Relaxed structures from a DFT study of an adatom of Mo on the Se face on free-standing monolayer MoSSe (Janus 2H)

They can include metastable forms and reference structures, such as a clean host or a free molecule. Learned potentials proposed many of the starting structures, and made any amorphous part.

A slab (Mo37S36Se36, net moment 6 μB), relaxed in HSE06:
109
Lattice="19.289 0 0 -9.6445 16.7047 0 0 0 19" pbc="T T F"
Mo 0 -0.001 6.811
Se 0 1.88 8.945
Se -8.017 15.764 8.945
Se 8.016 15.764 8.945
Se 3.229 1.864 8.969
Se 6.435 1.858 8.986
Se 9.644 1.856 8.989
Se 12.853 1.858 8.986
Se 16.059 1.864 8.969
Se 4.827 4.644 8.986
Se 8.038 4.641 8.99
Se 11.25 4.641 8.99
Se 14.462 4.644 8.986
Se -1.612 4.65 8.979
Se 1.612 4.65 8.979
Se -3.216 7.427 8.988
Se 0 7.427 8.987
Se 3.215 7.427 8.988
Se 6.43 7.424 8.989
Se 9.644 7.422 8.99
Se 12.859 7.424 8.989
Se -4.82 10.206 8.988
Se -1.607 10.209 8.99
Se 1.607 10.209 8.99
Se 4.82 10.206 8.988
Se 8.036 10.202 8.986
Se 11.253 10.202 8.986
Se -6.423 12.983 8.98
Se -3.213 12.991 8.987
Se 0 12.992 8.99
Se 3.212 12.991 8.987
Se 6.423 12.983 8.98
Se 9.644 12.975 8.97
Se -4.811 15.775 8.98
Se -1.605 15.776 8.988
Se 1.604 15.776 8.988
Se 4.811 15.775 8.98
Mo 0 0 10.627
Mo 3.22 0.007 10.654
Mo 6.432 0.001 10.668
Mo 9.644 0 10.672
Mo 12.857 0.001 10.668
Mo 16.068 0.007 10.654
Mo 1.616 2.785 10.654
Mo 4.826 2.786 10.666
Mo 8.038 2.784 10.672
Mo 11.25 2.784 10.672
Mo 14.462 2.786 10.666
Mo 17.672 2.785 10.654
Mo -3.217 5.569 10.668
Mo 0 5.566 10.664
Mo 3.217 5.57 10.668
Mo 6.43 5.569 10.672
Mo 9.644 5.568 10.673
Mo 12.858 5.569 10.672
Mo -4.823 8.352 10.672
Mo -1.608 8.352 10.671
Mo 1.607 8.352 10.671
Mo 4.822 8.352 10.672
Mo 8.037 8.351 10.672
Mo 11.252 8.351 10.672
Mo -6.43 11.134 10.668
Mo -3.215 11.136 10.672
Mo 0 11.136 10.673
Mo 3.215 11.136 10.671
Mo 6.429 11.134 10.668
Mo 9.644 11.131 10.666
Mo -4.824 13.921 10.664
Mo -1.608 13.921 10.672
Mo 1.607 13.921 10.671
Mo 4.823 13.921 10.664
Mo 8.04 13.912 10.655
Mo 11.248 13.912 10.655
S 0 1.847 12.153
S 3.214 1.856 12.174
S 6.429 1.856 12.185
S 9.644 1.856 12.188
S 12.86 1.856 12.185
S 16.074 1.856 12.174
S -1.609 4.633 12.178
S 1.608 4.633 12.178
S 4.822 4.639 12.185
S 8.037 4.64 12.189
S 11.252 4.64 12.189
S 14.467 4.639 12.185
S -3.215 7.423 12.187
S 0 7.419 12.185
S 3.214 7.423 12.187
S 6.429 7.424 12.188
S 9.644 7.424 12.189
S 12.859 7.424 12.188
S -4.823 10.209 12.187
S -1.608 10.208 12.188
S 1.608 10.208 12.188
S 4.823 10.209 12.187
S 8.037 10.209 12.185
S 11.251 10.209 12.185
S -6.437 12.995 12.178
S -3.219 12.995 12.185
S 0 12.993 12.188
S 3.219 12.995 12.185
S 6.436 12.995 12.178
S 9.644 12.993 12.174
S -8.045 15.781 12.153
S -4.828 15.781 12.178
S -1.609 15.777 12.187
S 1.608 15.777 12.187
S 4.828 15.781 12.178
S 8.045 15.781 12.153

A slab (Mo37S36Se36, charge -1, net moment 3 μB), relaxed in HSE06:
109
Lattice="19.289 0 0 -9.6445 16.7047 0 0 0 19" pbc="T T F"
Mo -9.592 16.69 7.188
Se -7.791 15.621 8.329
Se 7.864 15.708 8.336
Se -0.037 2.058 8.352
Se 3.24 1.869 8.503
Se 16.035 1.88 8.536
Se 9.648 12.957 8.509
Se 6.451 1.854 8.578
Se 9.647 1.854 8.608
Se 12.839 1.86 8.602
Se 8.041 4.641 8.599
Se 11.248 4.642 8.611
Se -1.641 4.67 8.587
Se 1.615 4.687 8.551
Se 4.83 4.656 8.571
Se 14.453 4.656 8.604
Se -3.219 7.433 8.61
Se -0.008 7.439 8.593
Se 3.212 7.44 8.587
Se 6.427 7.426 8.592
Se 9.645 7.419 8.601
Se 12.861 7.423 8.612
Se -4.808 10.193 8.605
Se -1.604 10.207 8.609
Se 1.602 10.212 8.6
Se 4.81 10.204 8.587
Se 8.028 10.192 8.576
Se 11.264 10.188 8.585
Se -6.387 12.937 8.56
Se -3.192 12.977 8.594
Se 0.003 12.989 8.607
Se 3.202 12.992 8.591
Se 6.404 12.965 8.556
Se -4.754 15.76 8.553
Se -1.587 15.769 8.6
Se 1.6 15.775 8.605
Se 4.787 15.791 8.584
Mo -0.003 0.007 10.025
Mo 3.249 0.011 10.179
Mo 16.052 0.055 10.238
Mo 1.629 2.787 10.181
Mo 4.82 2.784 10.231
Mo 17.619 2.784 10.241
Mo 9.643 11.133 10.238
Mo -4.813 13.914 10.25
Mo 8.057 13.898 10.19
Mo 11.254 13.874 10.194
Mo 12.846 0.002 10.284
Mo 8.034 2.785 10.279
Mo 11.244 2.787 10.292
Mo 14.455 2.79 10.268
Mo -0.002 5.571 10.254
Mo 3.214 5.576 10.255
Mo 6.426 5.569 10.271
Mo 9.639 5.569 10.288
Mo 12.851 5.572 10.294
Mo 16.064 5.581 10.288
Mo -4.821 8.352 10.297
Mo -1.607 8.354 10.29
Mo 1.606 8.355 10.278
Mo 4.819 8.354 10.274
Mo 8.034 8.351 10.273
Mo 11.249 8.351 10.284
Mo -6.42 11.123 10.273
Mo -3.21 11.133 10.29
Mo 0.002 11.136 10.291
Mo 3.213 11.138 10.277
Mo 6.424 11.132 10.258
Mo -1.603 13.917 10.287
Mo 1.608 13.92 10.287
Mo 4.823 13.922 10.252
Mo -3.202 16.701 10.266
Mo 0 16.703 10.291
S 0.001 1.789 11.619
S -8.092 15.807 11.599
S 8.103 15.811 11.618
S 3.193 1.843 11.709
S 1.605 4.606 11.743
S 6.459 13.013 11.745
S 9.643 13.01 11.722
S 6.408 1.857 11.774
S 9.634 1.857 11.804
S 12.859 1.857 11.799
S 16.069 1.858 11.774
S -1.602 4.624 11.774
S 4.81 4.626 11.768
S 8.025 4.64 11.795
S 11.243 4.642 11.809
S 14.464 4.637 11.801
S -3.212 7.426 11.812
S 0.005 7.411 11.792
S 3.213 7.417 11.787
S 6.425 7.424 11.789
S 9.636 7.43 11.798
S 12.852 7.429 11.808
S -4.823 10.213 11.806
S -1.604 10.208 11.808
S 1.613 10.206 11.799
S 4.827 10.213 11.788
S 8.04 10.221 11.772
S 11.24 10.221 11.781
S -6.446 13.006 11.758
S -3.223 12.998 11.794
S 0.003 12.992 11.806
S 3.231 12.997 11.789
S -4.847 15.785 11.75
S -1.614 15.776 11.801
S 1.608 15.773 11.807
S 4.844 15.781 11.77

A slab (Mo37S36Se36, net moment 4 μB), relaxed in HSE06:
109
Lattice="19.289 0 0 -9.6445 16.7047 0 0 0 19" pbc="T T F"
Mo -9.56 16.661 7.094
Se -7.78 15.627 8.422
Se 3.239 1.878 8.624
Se -0.024 1.988 8.591
Se 9.638 12.96 8.623
Se 7.915 15.733 8.592
Se 6.452 1.856 8.678
Se 9.647 1.855 8.705
Se 12.842 1.861 8.7
Se 16.04 1.876 8.665
Se 8.042 4.641 8.696
Se 11.249 4.641 8.706
Se -1.63 4.68 8.677
Se 1.617 4.685 8.659
Se 4.832 4.655 8.675
Se 14.454 4.653 8.699
Se -3.218 7.434 8.703
Se -0.003 7.438 8.695
Se 3.215 7.439 8.687
Se 6.429 7.424 8.69
Se 9.646 7.418 8.695
Se 12.861 7.422 8.703
Se -4.808 10.195 8.696
Se -1.602 10.208 8.705
Se 1.603 10.211 8.701
Se 4.809 10.201 8.687
Se 8.029 10.192 8.675
Se 11.263 10.188 8.677
Se -6.388 12.941 8.651
Se -3.193 12.98 8.688
Se 0.003 12.989 8.706
Se 3.202 12.989 8.696
Se 6.396 12.962 8.659
Se -4.757 15.766 8.651
Se -1.589 15.771 8.698
Se 1.598 15.775 8.704
Se 4.778 15.777 8.678
Mo 19.272 0.013 10.228
Mo 3.24 0.003 10.281
Mo 16.045 0.013 10.338
Mo 1.63 2.802 10.308
Mo 4.827 2.783 10.339
Mo 17.655 2.804 10.337
Mo 9.648 11.132 10.338
Mo -4.815 13.916 10.344
Mo 8.035 13.891 10.308
Mo 11.262 13.895 10.282
Mo 6.442 0 10.366
Mo 9.645 0 10.39
Mo 12.849 0.001 10.381
Mo 8.037 2.786 10.378
Mo 11.247 2.787 10.389
Mo 14.457 2.79 10.372
Mo -3.222 5.578 10.38
Mo -0.001 5.57 10.36
Mo 3.217 5.578 10.359
Mo 6.43 5.57 10.371
Mo 9.642 5.57 10.384
Mo 12.854 5.571 10.388
Mo -4.822 8.352 10.388
Mo -1.608 8.353 10.387
Mo 1.609 8.354 10.38
Mo 4.822 8.353 10.374
Mo 8.036 8.351 10.371
Mo 11.25 8.351 10.377
Mo -6.423 11.125 10.365
Mo -3.211 11.134 10.383
Mo 0.002 11.136 10.39
Mo 3.215 11.135 10.38
Mo 6.423 11.13 10.358
Mo -1.604 13.919 10.384
Mo 1.607 13.92 10.388
Mo 4.821 13.921 10.361
S -8.073 15.796 11.735
S 0.007 1.828 11.777
S 3.205 1.841 11.823
S -6.448 13.008 11.85
S 9.653 13.006 11.823
S -4.846 15.784 11.849
S 8.068 15.785 11.777
S 6.415 1.858 11.878
S 9.637 1.859 11.903
S 12.86 1.858 11.899
S 16.08 1.853 11.867
S -1.606 4.633 11.879
S 1.614 4.623 11.861
S 4.816 4.63 11.872
S 8.03 4.642 11.895
S 11.246 4.644 11.905
S 14.465 4.64 11.898
S -3.215 7.425 11.904
S 0.004 7.415 11.892
S 3.217 7.42 11.89
S 6.43 7.424 11.889
S 9.64 7.43 11.894
S 12.853 7.429 11.902
S -4.825 10.213 11.898
S -1.607 10.209 11.904
S 1.612 10.206 11.901
S 4.828 10.209 11.889
S 8.044 10.219 11.871
S 11.244 10.219 11.877
S -3.226 12.999 11.889
S 0 12.992 11.905
S 3.226 12.994 11.893
S 6.449 12.996 11.861
S -1.614 15.777 11.899
S 1.607 15.776 11.906
S 4.831 15.78 11.879

A slab (Mo37S36Se36, charge +2, net moment 4 μB), relaxed in rev-vdW-DF2:
109
Lattice="19.416 0 0 -9.708 16.8147 0 0 0 19" pbc="T T F"
Mo 19.405 0.001 7.067
Se 7.972 15.821 8.541
Se 3.27 1.883 8.621
Se 16.132 1.904 8.622
Se -0.023 1.993 8.575
Se 1.632 4.71 8.648
Se 6.456 13.04 8.647
Se 9.719 13.026 8.622
Se -7.987 15.803 8.585
Se 6.493 1.87 8.664
Se 9.705 1.87 8.681
Se 12.915 1.88 8.67
Se -1.647 4.706 8.659
Se 4.868 4.686 8.662
Se 8.093 4.672 8.678
Se 11.316 4.676 8.684
Se 14.539 4.693 8.674
Se -3.244 7.485 8.684
Se -0.004 7.483 8.677
Se 3.239 7.485 8.674
Se 6.473 7.47 8.677
Se 9.707 7.464 8.682
Se 12.94 7.472 8.687
Se 8.086 10.248 8.665
Se 11.335 10.249 8.672
Se -4.847 10.264 8.684
Se -1.617 10.275 8.689
Se 1.615 10.277 8.684
Se 4.848 10.265 8.672
Se -6.449 13.037 8.659
Se -3.227 13.069 8.68
Se 0.001 13.075 8.685
Se 3.23 13.076 8.671
Se -4.81 15.871 8.651
Se -1.606 15.876 8.677
Se 1.605 15.881 8.676
Se 4.812 15.89 8.651
Mo 3.246 0.011 10.325
Mo 16.179 0.043 10.325
Mo 19.408 -0.001 10.26
Mo 1.634 2.798 10.319
Mo 17.757 2.794 10.339
Mo 8.121 13.996 10.318
Mo 11.31 13.984 10.338
Mo 6.478 0.004 10.376
Mo 9.706 0.004 10.391
Mo 12.935 0.011 10.376
Mo 4.858 2.805 10.357
Mo 8.089 2.806 10.387
Mo 11.316 2.808 10.392
Mo 14.548 2.81 10.367
Mo -0.003 5.594 10.367
Mo 3.242 5.606 10.372
Mo 6.474 5.604 10.385
Mo 9.702 5.604 10.395
Mo 12.932 5.606 10.395
Mo 16.165 5.609 10.384
Mo -1.621 8.403 10.394
Mo 1.621 8.404 10.388
Mo 4.857 8.404 10.387
Mo 8.089 8.399 10.388
Mo 11.32 8.4 10.393
Mo 14.557 8.405 10.399
Mo -3.239 11.208 10.396
Mo 0.002 11.21 10.397
Mo 3.243 11.21 10.385
Mo 6.477 11.199 10.372
Mo 9.707 11.197 10.363
Mo 12.942 11.197 10.384
Mo -4.861 14.014 10.371
Mo -1.618 14.015 10.392
Mo 1.623 14.018 10.387
Mo 4.868 14.021 10.359
S 0 1.833 11.82
S -8.122 15.899 11.822
S 8.117 15.896 11.814
S 3.228 1.865 11.875
S 6.462 1.872 11.91
S 9.702 1.871 11.928
S 12.941 1.873 11.916
S 16.17 1.868 11.898
S -1.624 4.647 11.896
S 1.621 4.642 11.887
S 4.852 4.662 11.908
S 8.083 4.669 11.928
S 11.317 4.671 11.933
S 14.553 4.667 11.921
S -3.239 7.468 11.93
S 0.002 7.455 11.916
S 3.238 7.464 11.92
S 6.471 7.469 11.924
S 9.702 7.47 11.931
S 12.936 7.471 11.933
S -4.86 10.276 11.931
S -1.618 10.273 11.93
S 1.626 10.275 11.924
S 4.863 10.277 11.918
S 8.093 10.274 11.912
S 11.317 10.274 11.918
S -6.492 13.083 11.899
S -3.248 13.086 11.92
S 0.005 13.083 11.926
S 3.258 13.09 11.908
S 6.504 13.091 11.881
S 9.702 13.075 11.889
S -4.873 15.895 11.893
S -1.623 15.886 11.924
S 1.623 15.886 11.922
S 4.879 15.901 11.885

A slab (Mo37S36Se36, charge +1, net moment 5 μB), relaxed in rev-vdW-DF2:
109
Lattice="19.416 0 0 -9.708 16.8147 0 0 0 19" pbc="T T F"
Mo -9.708 16.813 7.059
Se 3.268 1.886 8.64
Se 16.148 1.886 8.64
Se 0 2.009 8.578
Se 9.708 13.041 8.64
Se -7.967 15.809 8.578
Se 7.967 15.809 8.578
Se 6.493 1.872 8.68
Se 9.708 1.869 8.694
Se 12.923 1.872 8.681
Se -1.638 4.712 8.663
Se 1.637 4.712 8.663
Se 4.868 4.686 8.68
Se 8.095 4.673 8.693
Se 11.321 4.673 8.693
Se 14.548 4.686 8.681
Se -3.24 7.485 8.692
Se 0 7.485 8.69
Se 3.24 7.485 8.692
Se 6.473 7.472 8.694
Se 9.708 7.467 8.693
Se 12.943 7.472 8.694
Se -4.845 10.266 8.692
Se -1.615 10.277 8.699
Se 1.616 10.277 8.699
Se 4.845 10.266 8.692
Se 8.083 10.255 8.681
Se 11.332 10.255 8.681
Se -6.446 13.04 8.663
Se 6.446 13.04 8.664
Se -3.225 13.071 8.69
Se 0 13.075 8.699
Se 3.225 13.071 8.69
Se -4.808 15.876 8.663
Se -1.605 15.877 8.692
Se 1.605 15.877 8.692
Se 4.808 15.876 8.663
Mo 0 -0.001 10.241
Mo 3.255 0.015 10.341
Mo 16.161 0.015 10.341
Mo 1.641 2.811 10.341
Mo 17.775 2.811 10.341
Mo 8.094 13.987 10.341
Mo 11.322 13.987 10.341
Mo 6.48 0.003 10.39
Mo 9.708 0.002 10.404
Mo 12.936 0.003 10.39
Mo 4.861 2.806 10.374
Mo 8.093 2.805 10.4
Mo 11.323 2.805 10.4
Mo 14.555 2.806 10.374
Mo 0 5.6 10.379
Mo 3.243 5.609 10.39
Mo 6.476 5.605 10.4
Mo 9.708 5.604 10.404
Mo 12.94 5.605 10.4
Mo 16.173 5.61 10.39
Mo -1.62 8.406 10.404
Mo 1.62 8.406 10.404
Mo 4.856 8.405 10.404
Mo 8.091 8.402 10.4
Mo 11.325 8.403 10.4
Mo 14.56 8.405 10.404
Mo -3.238 11.208 10.404
Mo 0 11.209 10.409
Mo 3.238 11.208 10.404
Mo 6.471 11.2 10.39
Mo 9.708 11.201 10.374
Mo 12.945 11.2 10.39
Mo -4.858 14.014 10.379
Mo -1.618 14.014 10.404
Mo 1.618 14.014 10.404
Mo 4.858 14.014 10.38
S 0 1.832 11.815
S -8.121 15.898 11.815
S 8.121 15.898 11.815
S 3.232 1.865 11.892
S 6.467 1.871 11.924
S 9.708 1.871 11.938
S 12.949 1.872 11.924
S 16.184 1.866 11.892
S -1.62 4.652 11.906
S 1.62 4.652 11.906
S 4.855 4.664 11.924
S 8.09 4.67 11.938
S 11.326 4.67 11.938
S 14.561 4.664 11.924
S -3.238 7.468 11.936
S 0 7.458 11.929
S 3.238 7.467 11.936
S 6.475 7.471 11.938
S 9.708 7.472 11.938
S 12.941 7.471 11.938
S -4.859 10.276 11.936
S -1.621 10.274 11.941
S 1.621 10.274 11.941
S 4.859 10.276 11.936
S 8.096 10.278 11.924
S 11.32 10.278 11.924
S -6.489 13.085 11.906
S -3.248 13.085 11.929
S 0 13.081 11.941
S 3.248 13.085 11.93
S 6.489 13.085 11.906
S 9.708 13.082 11.892
S -4.869 15.891 11.906
S -1.622 15.884 11.936
S 1.621 15.884 11.936
S 4.869 15.891 11.906

A slab (Mo37S36Se36, net moment 6 μB), relaxed in rev-vdW-DF2:
109
Lattice="19.416 0 0 -9.708 16.8147 0 0 0 19" pbc="T T F"
Mo 0.004 -0.001 6.938
Se 0.001 1.937 8.733
Se -8.03 15.846 8.733
Se 8.031 15.847 8.731
Se 3.257 1.879 8.785
Se 6.483 1.871 8.813
Se 9.709 1.869 8.82
Se 12.935 1.872 8.813
Se 16.161 1.881 8.785
Se -1.627 4.692 8.8
Se 1.628 4.691 8.8
Se 4.862 4.677 8.813
Se 8.093 4.671 8.82
Se 11.324 4.672 8.82
Se 14.555 4.678 8.813
Se -3.238 7.479 8.817
Se 0 7.479 8.815
Se 3.238 7.478 8.817
Se 6.472 7.472 8.819
Se 9.708 7.47 8.82
Se 12.943 7.473 8.819
Se -4.851 10.272 8.816
Se -1.617 10.277 8.819
Se 1.616 10.276 8.82
Se 4.849 10.271 8.817
Se 8.087 10.264 8.811
Se 11.328 10.265 8.811
Se -6.459 13.059 8.799
Se -3.231 13.075 8.815
Se 0.001 13.077 8.82
Se 3.231 13.075 8.815
Se 6.458 13.059 8.799
Se 9.708 13.054 8.783
Se -4.831 15.878 8.8
Se -1.611 15.879 8.817
Se 1.613 15.88 8.818
Se 4.832 15.878 8.8
Mo 0.001 0 10.433
Mo 3.246 0.009 10.493
Mo 6.477 0.001 10.519
Mo 9.709 0 10.527
Mo 12.941 0.002 10.52
Mo 16.171 0.01 10.493
Mo 1.632 2.806 10.494
Mo 4.861 2.805 10.515
Mo 8.093 2.803 10.527
Mo 11.325 2.804 10.527
Mo 14.558 2.806 10.515
Mo 17.786 2.806 10.494
Mo -3.239 5.608 10.519
Mo 0.001 5.602 10.512
Mo 3.24 5.607 10.519
Mo 6.474 5.605 10.526
Mo 9.708 5.605 10.529
Mo 12.942 5.607 10.526
Mo -4.855 8.407 10.526
Mo -1.619 8.408 10.525
Mo 1.618 8.407 10.526
Mo 4.854 8.406 10.527
Mo 8.09 8.405 10.525
Mo 11.326 8.405 10.525
Mo -3.236 11.21 10.525
Mo 0 11.21 10.528
Mo 3.236 11.209 10.525
Mo 6.471 11.205 10.518
Mo 9.707 11.203 10.513
Mo 12.944 11.205 10.518
Mo -4.857 14.013 10.512
Mo -1.618 14.012 10.525
Mo 1.618 14.013 10.526
Mo 4.857 14.014 10.512
Mo 8.094 13.998 10.492
Mo 11.322 13.998 10.493
S 0.001 1.846 11.992
S 3.234 1.866 12.035
S 16.184 1.867 12.035
S -1.618 4.659 12.043
S 1.619 4.659 12.043
S -6.483 13.083 12.042
S 6.483 13.083 12.041
S 9.707 13.08 12.034
S -8.109 15.89 11.991
S -4.864 15.886 12.043
S 4.865 15.887 12.042
S 8.109 15.891 11.99
S 6.47 1.868 12.055
S 9.709 1.868 12.062
S 12.948 1.869 12.055
S 4.854 4.668 12.055
S 8.09 4.67 12.062
S 11.327 4.671 12.062
S 14.563 4.669 12.055
S -3.236 7.472 12.059
S 0 7.466 12.055
S 3.236 7.471 12.059
S 6.472 7.473 12.061
S 9.708 7.474 12.061
S 12.944 7.474 12.061
S -4.856 10.277 12.058
S -1.619 10.276 12.06
S 1.619 10.275 12.06
S 4.856 10.277 12.058
S 8.091 10.277 12.054
S 11.323 10.277 12.053
S -3.243 13.082 12.054
S 0 13.079 12.061
S 3.244 13.082 12.054
S -1.619 15.881 12.059
S 1.621 15.881 12.059

A slab (Mo37S36Se36, charge -1, net moment 3 μB), relaxed in r2SCAN+rVV10:
109
Lattice="19.4219 0 0 -9.7109 16.8198 0 0 0 19" pbc="T T F"
Mo 0.08 0.042 7.197
Se -0.054 2.137 8.293
Se -7.882 15.703 8.298
Se 7.971 15.817 8.326
Se 3.255 1.876 8.464
Se 6.492 1.864 8.54
Se 16.152 1.894 8.5
Se -1.655 4.728 8.549
Se 1.629 4.728 8.521
Se 4.861 4.687 8.54
Se -6.441 13.021 8.55
Se 9.719 13.039 8.501
Se 6.466 13.054 8.539
Se -4.799 15.863 8.522
Se 4.828 15.891 8.539
Se 9.713 1.866 8.568
Se 12.931 1.872 8.56
Se 8.097 4.673 8.567
Se 11.327 4.675 8.579
Se 14.553 4.691 8.572
Se -3.243 7.491 8.585
Se -0.006 7.498 8.566
Se 3.237 7.494 8.561
Se 6.474 7.477 8.568
Se 9.713 7.47 8.58
Se 12.949 7.475 8.59
Se -4.844 10.264 8.586
Se -1.616 10.279 8.583
Se 1.617 10.283 8.572
Se 4.85 10.275 8.564
Se 8.089 10.261 8.561
Se 11.341 10.256 8.572
Se -3.219 13.063 8.566
Se 0.004 13.076 8.573
Se 3.232 13.077 8.559
Se -1.6 15.874 8.561
Se 1.613 15.88 8.564
Mo 0.01 0.003 10.03
Mo 3.257 0.007 10.156
Mo 12.941 -0.002 10.248
Mo 16.173 0.043 10.197
Mo 1.635 2.812 10.155
Mo 4.85 2.799 10.202
Mo 8.089 2.8 10.249
Mo 14.558 2.807 10.237
Mo 17.751 2.825 10.204
Mo -0.002 5.615 10.232
Mo 3.238 5.616 10.235
Mo 6.47 5.603 10.249
Mo 6.471 11.207 10.248
Mo 9.712 11.203 10.238
Mo -4.847 14.008 10.233
Mo 4.861 14.018 10.229
Mo 8.126 13.985 10.196
Mo 11.325 13.959 10.204
Mo -3.226 16.813 10.236
Mo 11.324 2.802 10.262
Mo -3.246 5.622 10.268
Mo 9.706 5.602 10.267
Mo 12.942 5.606 10.274
Mo -4.854 8.409 10.284
Mo -1.617 8.414 10.274
Mo 1.619 8.414 10.26
Mo 4.854 8.411 10.258
Mo 8.089 8.404 10.262
Mo 11.327 8.403 10.275
Mo -6.464 11.195 10.268
Mo -3.231 11.21 10.274
Mo 0.004 11.214 10.269
Mo 3.239 11.214 10.258
Mo -1.612 14.012 10.261
Mo 1.622 14.015 10.258
Mo 0.002 16.816 10.258
S 0.001 1.813 11.601
S -8.137 15.912 11.603
S 8.154 15.92 11.612
S 3.212 1.853 11.687
S 16.189 1.866 11.74
S 1.616 4.639 11.73
S 6.497 13.101 11.743
S 9.711 13.086 11.74
S -4.882 15.897 11.731
S 4.883 15.894 11.743
S 6.451 1.866 11.751
S 9.702 1.865 11.78
S 12.952 1.864 11.773
S -1.612 4.661 11.761
S 4.842 4.651 11.751
S 8.079 4.663 11.779
S 11.322 4.665 11.792
S 14.566 4.661 11.784
S -3.231 7.477 11.803
S 0.007 7.465 11.781
S 3.236 7.468 11.776
S 6.467 7.468 11.78
S 9.702 7.471 11.792
S 12.944 7.471 11.802
S -4.85 10.28 11.803
S -1.611 10.281 11.798
S 1.626 10.28 11.787
S 4.858 10.282 11.78
S 8.092 10.283 11.773
S 11.321 10.281 11.785
S -6.479 13.091 11.762
S -3.24 13.091 11.782
S 0.007 13.085 11.787
S 3.254 13.09 11.772
S -1.623 15.886 11.777
S 1.624 15.884 11.78

A slab (Mo37S36Se36, charge -1, net moment 3 μB), relaxed in rev-vdW-DF2:
109
Lattice="19.416 0 0 -9.708 16.8147 0 0 0 19" pbc="T T F"
Mo 0.074 0.042 7.179
Se -0.057 2.135 8.278
Se -7.884 15.699 8.283
Se 7.979 15.82 8.351
Se 3.248 1.874 8.462
Se 6.486 1.865 8.535
Se 16.153 1.889 8.495
Se -1.653 4.726 8.541
Se 1.629 4.718 8.519
Se 4.858 4.685 8.534
Se -6.441 13.021 8.541
Se 9.713 13.046 8.496
Se 6.463 13.052 8.531
Se -4.805 15.865 8.519
Se 4.826 15.886 8.531
Se 9.709 1.867 8.56
Se 12.929 1.872 8.552
Se 8.093 4.673 8.559
Se 11.324 4.674 8.571
Se 14.551 4.689 8.563
Se -3.242 7.489 8.576
Se -0.005 7.494 8.557
Se 3.235 7.49 8.553
Se 6.472 7.475 8.56
Se 9.71 7.47 8.571
Se 12.945 7.474 8.581
Se -4.844 10.263 8.577
Se -1.616 10.277 8.573
Se 1.616 10.28 8.564
Se 4.848 10.272 8.556
Se 8.087 10.262 8.553
Se 11.336 10.258 8.564
Se -3.22 13.064 8.558
Se 0.003 13.074 8.564
Se 3.231 13.075 8.552
Se -1.603 15.871 8.554
Se 1.612 15.877 8.556
Mo 0.011 0.005 10.049
Mo 3.25 0.013 10.178
Mo 16.168 0.041 10.21
Mo 1.635 2.805 10.176
Mo 4.848 2.799 10.214
Mo 14.557 2.806 10.246
Mo 17.754 2.821 10.211
Mo -0.002 5.612 10.242
Mo 3.236 5.615 10.247
Mo 9.708 11.205 10.246
Mo -4.848 14.007 10.243
Mo 4.859 14.016 10.24
Mo 8.119 13.984 10.209
Mo 11.322 13.965 10.212
Mo -3.227 16.81 10.247
Mo 12.938 -0.001 10.256
Mo 8.086 2.801 10.259
Mo 11.321 2.802 10.27
Mo -3.244 5.62 10.276
Mo 6.468 5.603 10.259
Mo 9.703 5.602 10.275
Mo 12.938 5.605 10.282
Mo -4.853 8.408 10.291
Mo -1.616 8.413 10.281
Mo 1.619 8.413 10.268
Mo 4.852 8.409 10.266
Mo 8.087 8.404 10.27
Mo 11.324 8.403 10.282
Mo -6.463 11.195 10.277
Mo -3.23 11.209 10.281
Mo 0.004 11.212 10.276
Mo 3.237 11.212 10.266
Mo 6.468 11.206 10.256
Mo -1.613 14.01 10.268
Mo 1.62 14.012 10.266
Mo 0.001 16.812 10.267
S 0.002 1.811 11.631
S -8.137 15.911 11.633
S 8.152 15.917 11.642
S 3.214 1.856 11.718
S 6.449 1.867 11.773
S 9.7 1.866 11.799
S 12.95 1.865 11.791
S 16.186 1.868 11.763
S 1.615 4.64 11.754
S -1.609 4.659 11.781
S 4.841 4.652 11.773
S 8.078 4.664 11.798
S 11.319 4.665 11.81
S 14.562 4.66 11.803
S -3.23 7.476 11.82
S 0.007 7.464 11.799
S 3.234 7.468 11.796
S 6.466 7.468 11.799
S 9.699 7.471 11.81
S 12.94 7.471 11.819
S -4.849 10.279 11.821
S -1.611 10.28 11.815
S 1.624 10.278 11.805
S 4.856 10.28 11.799
S 8.09 10.283 11.791
S 11.317 10.281 11.803
S -6.477 13.092 11.782
S -3.24 13.088 11.8
S 0.005 13.082 11.806
S 3.252 13.087 11.791
S 6.492 13.097 11.765
S 9.711 13.085 11.762
S -4.881 15.893 11.755
S -1.623 15.882 11.797
S 1.623 15.88 11.799
S 4.879 15.888 11.766
